Relaxed crystal structures

HfN (P63/mmc), relaxed in r2SCAN:
{"group": "P6_3/mmc", "cell": {"a": 3.187, "c": 26.382}, "sites": [["N", "2a", 0, 0, 0], ["Hf", "4f", "1/3", "2/3", 0.0491], ["N", "4f", "2/3", "1/3", 0.1001], ["Hf", "4e", 0, 0, 0.1493], ["N", "4f", "1/3", "2/3", 0.1971], ["Hf", "2d", "2/3", "1/3", 0.25]]}

HfN (P63/mmc), relaxed in r2SCAN:
{"group": "P6_3/mmc", "cell": {"a": 3.183, "c": 21.17}, "sites": [["Hf", "2a", 0, 0, 0], ["N", "4f", "1/3", "2/3", 0.0633], ["Hf", "4f", "2/3", "1/3", 0.1242], ["N", "4e", 0, 0, 0.1839], ["Hf", "2c", "1/3", "2/3", 0.25]]}

HfN (P63/mmc), relaxed in PBEsol:
{"group": "P6_3/mmc", "cell": {"a": 3.166, "c": 21.028}, "sites": [["Hf", "2a", 0, 0, 0], ["N", "4f", "1/3", "2/3", 0.0631], ["Hf", "4f", "2/3", "1/3", 0.1242], ["N", "4e", 0, 0, 0.1848], ["Hf", "2c", "1/3", "2/3", 0.25]]}

Hf16N15 (Im-3m), relaxed in r2SCAN:
{"group": "Im-3m", "cell": {"a": 9.048}, "sites": [["N", "6b", 0, 0.5, 0.5], ["N", "24h", 0, 0.2534, 0.2534], ["Hf", "12e", 0.2454, 0, 0], ["Hf", "12d", 0.25, 0, 0.5], ["Hf", "8c", 0.25, 0.25, 0.25]]}

Hf27N26 (Fm-3m), relaxed in r2SCAN:
{"group": "Fm-3m", "cell": {"a": 13.577}, "sites": [["Hf", "24e", 0.1639, 0, 0], ["Hf", "32f", 0.1638, 0.1638, 0.1638], ["Hf", "4b", 0.5, 0.5, 0.5], ["Hf", "48i", 0.5, 0.1655, 0.1655], ["N", "48h", 0, 0.1697, 0.1697], ["N", "24e", 0.3326, 0, 0], ["N", "32f", 0.3317, 0.3317, 0.3317]]}

Hf24N23 (P31m), relaxed in r2SCAN:
{"group": "P31m", "cell": {"a": 5.518, "c": 21.119}, "sites": [["Hf", "1a", 0, 0, 0], ["Hf", "2b", "1/3", "2/3", 0.0002], ["N", "3c", 0.3344, 0, 0.0608], ["Hf", "3c", 0.6613, 0, 0.123], ["N", "2b", "1/3", "2/3", 0.1834], ["Hf", "3c", 0.3422, 0, 0.2482], ["N", "1a", 0, 0, 0.3125], ["N", "2b", "1/3", "2/3", 0.3149], ["Hf", "3c", 0.6687, 0, 0.3737], ["N", "3c", 0.3337, 0, 0.4351], ["Hf", "1a", 0, 0, 0.4987], ["Hf", "2b", "1/3", "2/3", 0.4985], ["N", "3c", 0.667, 0, 0.5617], ["Hf", "3c", 0.3338, 0, 0.6222], ["N", "1a", 0, 0, 0.6827], ["N", "2b", "1/3", "2/3", 0.6829], ["Hf", "3c", 0.6667, 0, 0.749], ["N", "1a", 0, 0, 0.8152], ["N", "2b", "1/3", "2/3", 0.815], ["Hf", "3c", 0.3338, 0, 0.874], ["N", "3c", 0.6681, 0, 0.9359]]}

Hf19N18 (R-3), relaxed in r2SCAN:
{"group": "R-3", "cell": {"a": 13.939, "c": 7.845}, "sites": [["Hf", "3b", 0, 0, 0.5], ["Hf", "18f", 0.1217, 0.138, 0.1645], ["Hf", "18f", 0.159, 0.8954, 0.5013], ["Hf", "18f", 0.4249, 0.0562, 0.4962], ["N", "18f", 0.1613, 0.8941, -0.0001], ["N", "18f", 0.3163, 0.791, 0.0055], ["N", "18f", 0.4208, 0.0519, 0.0003]]}
